Relaxed structures from a DFT study of P(CH3)2 adsorbed on Cu(111)

They can include metastable forms and reference structures, such as a clean host or a free molecule. Learned potentials proposed many of the starting structures, and made any amorphous part.

A slab (C2Cu64H6P), relaxed in rev-vdW-DF2 with the first 32 atoms held:
73
Lattice="10.2041 0 0 -5.102 8.837 0 0 0 25" pbc="T T F"
Cu 1.276 0.736 6
Cu 3.826 0.736 6
Cu 6.378 0.736 6
Cu 8.929 0.736 6
Cu 0 2.946 6
Cu 2.551 2.946 6
Cu 5.102 2.946 6
Cu 7.653 2.946 6
Cu -1.276 5.155 6
Cu 1.275 5.155 6
Cu 3.826 5.155 6
Cu 6.378 5.155 6
Cu -2.551 7.364 6
Cu 0 7.364 6
Cu 2.551 7.364 6
Cu 5.102 7.364 6
Cu 0 0 8.083
Cu 2.551 0 8.083
Cu 5.102 0 8.083
Cu 7.653 0 8.083
Cu -1.276 2.209 8.083
Cu 1.275 2.209 8.083
Cu 3.826 2.209 8.083
Cu 6.378 2.209 8.083
Cu -2.551 4.418 8.083
Cu 0 4.418 8.083
Cu 2.551 4.418 8.083
Cu 5.102 4.418 8.083
Cu -3.827 6.628 8.083
Cu -1.276 6.628 8.083
Cu 1.276 6.628 8.083
Cu 3.826 6.628 8.083
Cu -0.029 1.49 10.144
Cu 2.515 1.493 10.144
Cu 5.071 1.489 10.145
Cu 3.789 3.7 10.144
Cu -2.58 5.91 10.145
Cu 5.067 5.915 10.144
Cu -3.862 8.122 10.144
Cu -1.306 8.118 10.141
Cu 7.625 1.489 10.154
Cu -1.304 3.699 10.154
Cu 1.239 3.716 10.174
Cu 6.346 3.7 10.151
Cu -0.017 5.9 10.161
Cu 2.507 5.917 10.168
Cu 1.26 8.111 10.161
Cu 3.779 8.115 10.173
Cu 1.24 0.757 12.214
Cu 3.787 0.76 12.205
Cu 6.338 0.78 12.207
Cu 8.902 0.783 12.215
Cu -0.053 2.947 12.215
Cu 2.518 2.946 12.206
Cu 5.065 2.964 12.21
Cu 7.609 2.971 12.22
Cu -1.332 5.168 12.207
Cu 3.817 5.16 12.171
Cu 6.344 5.178 12.21
Cu -2.592 7.387 12.205
Cu -0.064 7.401 12.172
Cu 5.085 7.393 12.206
Cu 1.201 5.106 12.315
Cu 2.557 7.454 12.314
P 1.861 6.291 14.096
H -0.194 7.477 14.748
H 3.913 5.109 14.761
C 3.082 5.59 15.296
C 0.636 6.999 15.287
H 2.585 4.842 15.932
H 0.234 6.194 15.922
H 3.483 6.398 15.927
H 1.132 7.75 15.92

A slab (C2Cu64H6P), relaxed in rev-vdW-DF2 with the first 32 atoms held:
73
Lattice="10.2041 0 0 -5.102 8.837 0 0 0 25" pbc="T T F"
Cu 1.276 0.736 6
Cu 3.826 0.736 6
Cu 6.378 0.736 6
Cu 8.929 0.736 6
Cu 0 2.946 6
Cu 2.551 2.946 6
Cu 5.102 2.946 6
Cu 7.653 2.946 6
Cu -1.276 5.155 6
Cu 1.275 5.155 6
Cu 3.826 5.155 6
Cu 6.378 5.155 6
Cu -2.551 7.364 6
Cu 0 7.364 6
Cu 2.551 7.364 6
Cu 5.102 7.364 6
Cu 0 0 8.083
Cu 2.551 0 8.083
Cu 5.102 0 8.083
Cu 7.653 0 8.083
Cu -1.276 2.209 8.083
Cu 1.275 2.209 8.083
Cu 3.826 2.209 8.083
Cu 6.378 2.209 8.083
Cu -2.551 4.418 8.083
Cu 0 4.418 8.083
Cu 2.551 4.418 8.083
Cu 5.102 4.418 8.083
Cu -3.827 6.628 8.083
Cu -1.276 6.628 8.083
Cu 1.276 6.628 8.083
Cu 3.826 6.628 8.083
Cu 2.513 1.491 10.144
Cu 3.792 3.706 10.144
Cu 6.349 3.701 10.144
Cu -2.581 5.909 10.141
Cu 5.067 5.912 10.144
Cu -3.862 8.12 10.144
Cu -1.306 8.116 10.145
Cu 3.797 8.117 10.144
Cu -0.036 1.507 10.173
Cu 5.071 1.491 10.151
Cu 7.625 1.489 10.154
Cu -1.292 3.69 10.161
Cu 1.232 3.707 10.168
Cu -0.015 5.902 10.161
Cu 2.504 5.906 10.173
Cu 1.247 8.117 10.154
Cu 1.243 0.737 12.205
Cu 8.875 0.737 12.215
Cu 3.79 0.754 12.21
Cu 6.333 0.762 12.22
Cu 2.542 2.951 12.17
Cu 5.068 2.968 12.21
Cu 7.595 2.958 12.206
Cu -1.34 5.193 12.171
Cu 3.81 5.183 12.206
Cu 6.337 5.178 12.205
Cu -2.591 7.388 12.205
Cu -0.04 7.407 12.207
Cu 2.524 7.41 12.215
Cu 5.066 7.385 12.214
Cu -0.075 2.896 12.314
Cu 1.282 5.243 12.313
P 0.586 4.083 14.094
H -1.466 5.275 14.744
H 2.627 2.882 14.756
C 1.803 3.373 15.292
C -0.637 4.795 15.284
H 1.299 2.631 15.93
H -1.043 3.991 15.918
H 2.214 4.177 15.923
H -0.142 5.546 15.919

A slab (C2Cu64H6P), relaxed in rev-vdW-DF2 with the first 32 atoms held:
73
Lattice="10.2041 0 0 -5.102 8.837 0 0 0 25" pbc="T T F"
Cu 1.276 0.736 6
Cu 3.826 0.736 6
Cu 6.378 0.736 6
Cu 8.929 0.736 6
Cu 0 2.946 6
Cu 2.551 2.946 6
Cu 5.102 2.946 6
Cu 7.653 2.946 6
Cu -1.276 5.155 6
Cu 1.275 5.155 6
Cu 3.826 5.155 6
Cu 6.378 5.155 6
Cu -2.551 7.364 6
Cu 0 7.364 6
Cu 2.551 7.364 6
Cu 5.102 7.364 6
Cu 0 0 8.083
Cu 2.551 0 8.083
Cu 5.102 0 8.083
Cu 7.653 0 8.083
Cu -1.276 2.209 8.083
Cu 1.275 2.209 8.083
Cu 3.826 2.209 8.083
Cu 6.378 2.209 8.083
Cu -2.551 4.418 8.083
Cu 0 4.418 8.083
Cu 2.551 4.418 8.083
Cu 5.102 4.418 8.083
Cu -3.827 6.628 8.083
Cu -1.276 6.628 8.083
Cu 1.276 6.628 8.083
Cu 3.826 6.628 8.083
Cu 5.064 1.491 10.144
Cu -1.305 3.701 10.145
Cu 6.343 3.706 10.144
Cu -2.586 5.913 10.144
Cu -0.03 5.909 10.141
Cu -3.856 8.117 10.144
Cu -1.312 8.121 10.144
Cu 1.244 8.116 10.145
Cu -0.028 1.489 10.154
Cu 2.515 1.507 10.173
Cu 7.622 1.491 10.151
Cu 1.259 3.69 10.161
Cu 3.783 3.707 10.168
Cu 2.535 5.902 10.161
Cu 5.054 5.906 10.173
Cu 3.798 8.117 10.154
Cu 1.222 0.737 12.215
Cu 3.793 0.737 12.206
Cu 6.341 0.755 12.21
Cu 8.884 0.762 12.22
Cu -0.057 2.958 12.207
Cu 5.092 2.951 12.171
Cu 7.619 2.969 12.21
Cu -1.316 5.178 12.205
Cu 1.211 5.192 12.171
Cu 6.361 5.183 12.206
Cu -2.587 7.385 12.214
Cu -0.04 7.388 12.205
Cu 2.511 7.408 12.207
Cu 5.075 7.41 12.215
Cu 2.477 2.896 12.314
Cu 3.832 5.245 12.313
P 3.132 4.084 14.095
H 1.079 5.273 14.744
H 5.184 2.902 14.758
C 4.353 3.383 15.294
C 1.908 4.795 15.285
H 3.857 2.634 15.93
H 1.504 3.992 15.92
H 4.755 4.19 15.927
H 2.403 5.548 15.917
